Relaxed structures: Fm-3m TiC(100) on Fm-3m ZrO2(111)

6 cells of TiC(100) on 5 of ZrO2(111), with [01-1] along [1-21]; the film is strained by +1.7% and −2.1% in the plane and +0.3% along its normal. The learned potential PET-MAD placed the film on the substrate, for up to three pairs of terminations. DFT then relaxed up to 6 Å on each side of the interface, with the rest of the substrate held and the rest of the film rigid, and the same atoms of each slab alone.

The interface (36 C, 70 O, 36 Ti and 35 Zr atoms), relaxed in r2SCAN+rVV10:
177
Lattice="0 6.2226 0 -8.9815 -3.1113 0 0 0 46.08" pbc="T T F"
O -8.979 -1.037 7.029
O -5.386 -1.037 7.029
O -7.182 2.074 7.029
O -3.59 2.074 7.029
O -1.793 5.186 7.029
Zr -7.187 -0.008 7.824
Zr -3.594 -0.008 7.824
Zr -5.391 3.103 7.824
Zr -1.798 3.103 7.824
Zr -0.002 6.214 7.824
O -7.183 -2.076 8.564
O -8.979 1.035 8.564
O -5.387 1.035 8.564
O -1.794 1.035 8.564
O -3.591 4.146 8.564
O -7.184 -0.002 9.971
O -3.592 -0.002 9.971
O -5.388 3.109 9.971
O -1.796 3.109 9.971
O 0.001 6.22 9.971
Zr -7.19 -2.076 10.717
Zr -5.393 1.035 10.717
Zr -1.801 1.035 10.717
Zr -3.597 4.146 10.717
Zr -0.004 4.146 10.717
O -5.388 -1.039 11.446
O -7.184 2.072 11.446
O -3.592 2.072 11.446
O 0.001 2.073 11.446
O -1.796 5.184 11.446
O -7.185 -2.074 12.916
O -5.389 1.037 12.916
O -1.796 1.037 12.916
O -3.593 4.148 12.916
O 0 4.148 12.916
Zr -5.389 -1.037 13.649
Zr -7.185 2.074 13.649
Zr -3.593 2.074 13.649
Zr 0 2.074 13.649
Zr -1.796 5.186 13.649
O -7.185 0 14.382
O -3.593 0 14.382
O 0 0 14.382
O -5.389 3.111 14.382
O -1.796 3.111 14.382
O -5.389 -1.037 15.849
O -7.185 2.074 15.849
O -3.593 2.074 15.849
O 0 2.074 15.849
O -1.796 5.186 15.849
Zr -7.185 0 16.582
Zr -3.593 0 16.582
Zr 0 0 16.582
Zr -5.389 3.111 16.582
Zr -1.796 3.111 16.582
O -7.185 -2.074 17.316
O -5.389 1.037 17.316
O -1.796 1.037 17.316
O -3.593 4.148 17.316
O 0 4.148 17.316
O -7.185 0 18.782
O -3.593 0 18.782
O 0 0 18.782
O -5.389 3.111 18.782
O -1.796 3.111 18.782
Zr -7.185 -2.074 19.516
Zr -5.389 1.037 19.516
Zr -1.796 1.037 19.516
Zr -3.593 4.148 19.516
Zr 0 4.148 19.516
O -5.389 -1.037 20.249
O -7.185 2.074 20.249
O -3.593 2.074 20.249
O 0 2.074 20.249
O -1.796 5.186 20.249
O -7.189 -2.046 21.72
O -8.957 1.01 21.737
O -5.39 1.028 21.678
O -1.818 1.014 21.736
O -3.589 4.173 21.713
Zr -8.953 -1.037 22.448
Zr -5.389 -1.014 22.441
Zr -7.182 2.055 22.458
Zr -3.595 2.054 22.451
Zr -1.83 5.184 22.452
O -8.97 3.088 23.145
O -5.383 3.113 23.129
O -1.813 3.094 23.148
O -7.073 0.021 23.298
O -3.702 0.008 23.29
O -0.015 2.082 24.542
O -7.154 2.235 24.634
O -3.616 2.204 24.629
O -1.785 5.194 24.553
O -5.397 -1.237 24.95
Zr -5.374 2.955 25.276
Zr -1.736 3.064 25.296
Zr -0.061 6.177 25.29
Zr -7.192 -0.112 25.591
Zr -3.592 -0.114 25.596
O -5.391 1.017 26.098
O -8.843 1.079 26.079
O -1.935 1.076 26.084
O -7.695 -1.972 26.292
O -3.125 4.225 26.272
C -6.896 -0.287 28.188
C -3.882 -0.29 28.18
Ti -5.388 1.249 28.232
C -0.937 2.795 28.219
C -0.865 5.904 28.23
Ti -8.342 -1.885 28.27
Ti -8.424 1.244 28.259
Ti -2.354 1.242 28.257
C -6.847 2.77 28.268
C -3.934 2.77 28.276
Ti -2.437 4.335 28.273
Ti -5.389 4.333 28.404
C -8.381 -1.871 30.405
Ti -6.897 -0.297 30.413
Ti -3.883 -0.297 30.414
C -8.384 1.234 30.397
C -5.388 1.227 30.42
C -2.394 1.234 30.398
Ti -6.89 2.776 30.433
Ti -3.888 2.774 30.433
Ti -0.903 2.794 30.412
C -5.39 4.354 30.406
C -2.398 4.351 30.403
Ti -0.894 5.906 30.412
Ti -8.38 -1.873 32.572
C -6.887 -0.321 32.57
C -3.891 -0.322 32.568
Ti -8.389 1.235 32.578
Ti -5.389 1.232 32.568
Ti -2.389 1.235 32.578
C -6.886 2.794 32.571
C -3.893 2.794 32.572
C -0.899 2.792 32.566
Ti -2.398 4.349 32.572
Ti -5.389 4.351 32.587
C -0.898 5.903 32.569
C -8.383 -1.877 34.742
Ti -6.886 -0.319 34.734
Ti -3.893 -0.319 34.734
C -8.383 1.235 34.742
C -5.389 1.235 34.742
C -2.395 1.235 34.742
Ti -6.886 2.793 34.734
Ti -3.893 2.793 34.734
Ti -0.899 2.793 34.734
C -5.389 4.346 34.742
C -2.395 4.346 34.742
Ti -0.899 5.904 34.734
Ti -8.384 -1.875 36.88
C -6.887 -0.321 36.897
C -3.893 -0.321 36.897
Ti -8.384 1.237 36.88
Ti -5.39 1.237 36.88
Ti -2.396 1.237 36.88
C -6.887 2.791 36.897
C -3.893 2.791 36.897
C -0.9 2.791 36.897
Ti -5.39 4.348 36.88
Ti -2.396 4.348 36.88
C -0.9 5.902 36.897
Ti -6.887 -0.32 38.971
Ti -3.894 -0.32 38.971
Ti -6.887 2.791 38.971
Ti -3.894 2.791 38.971
Ti -0.9 2.791 38.971
Ti -0.9 5.903 38.971
C -8.383 -1.876 39.073
C -8.383 1.235 39.073
C -5.39 1.235 39.073
C -2.396 1.235 39.073
C -5.39 4.347 39.073
C -2.396 4.347 39.073

The strained slab of Fm-3m TiC(100) alone (36 C and 36 Ti atoms), relaxed in r2SCAN+rVV10:
72
Lattice="0 6.2226 0 -8.9815 -3.1113 0 0 0 24" pbc="T T F"
C -6.884 -0.329 6.566
C -3.89 -0.329 6.566
C -6.884 2.782 6.566
C -3.89 2.782 6.566
C -0.896 2.782 6.566
C -0.896 5.893 6.566
Ti -8.381 -1.885 6.67
Ti -8.381 1.227 6.67
Ti -5.387 1.227 6.67
Ti -2.393 1.227 6.67
Ti -5.387 4.338 6.67
Ti -2.393 4.338 6.67
C -8.38 -1.885 8.747
C -8.38 1.227 8.747
C -5.387 1.227 8.746
C -2.393 1.226 8.747
C -5.387 4.338 8.746
C -2.393 4.338 8.747
Ti -6.884 -0.329 8.777
Ti -3.89 -0.329 8.777
Ti -6.883 2.782 8.777
Ti -3.89 2.782 8.777
Ti -0.896 2.782 8.777
Ti -0.896 5.894 8.777
Ti -8.38 -1.885 10.926
C -6.884 -0.329 10.909
C -3.89 -0.329 10.909
Ti -8.38 1.226 10.926
Ti -5.386 1.226 10.926
Ti -2.393 1.226 10.926
C -6.884 2.782 10.91
C -3.89 2.782 10.909
C -0.896 2.782 10.91
Ti -5.387 4.338 10.926
Ti -2.393 4.338 10.926
C -0.896 5.893 10.909
C -8.38 -1.886 13.087
Ti -6.884 -0.328 13.079
Ti -3.89 -0.328 13.079
C -8.38 1.225 13.087
C -5.386 1.225 13.087
C -2.392 1.225 13.087
Ti -6.884 2.783 13.079
Ti -3.89 2.783 13.079
Ti -0.896 2.783 13.079
C -5.386 4.336 13.087
C -2.392 4.336 13.087
Ti -0.896 5.894 13.079
Ti -8.381 -1.884 15.225
C -6.885 -0.33 15.242
C -3.891 -0.331 15.242
Ti -8.381 1.227 15.225
Ti -5.387 1.227 15.225
Ti -2.393 1.227 15.225
C -6.885 2.781 15.242
C -3.891 2.781 15.242
C -0.897 2.781 15.242
Ti -5.387 4.338 15.225
Ti -2.393 4.338 15.225
C -0.897 5.892 15.242
Ti -6.885 -0.33 17.316
Ti -3.891 -0.33 17.316
Ti -6.885 2.782 17.316
Ti -3.891 2.782 17.316
Ti -0.897 2.782 17.316
Ti -0.897 5.893 17.316
C -8.381 -1.886 17.418
C -8.381 1.226 17.418
C -5.387 1.226 17.418
C -2.393 1.226 17.418
C -5.387 4.337 17.418
C -2.393 4.337 17.418
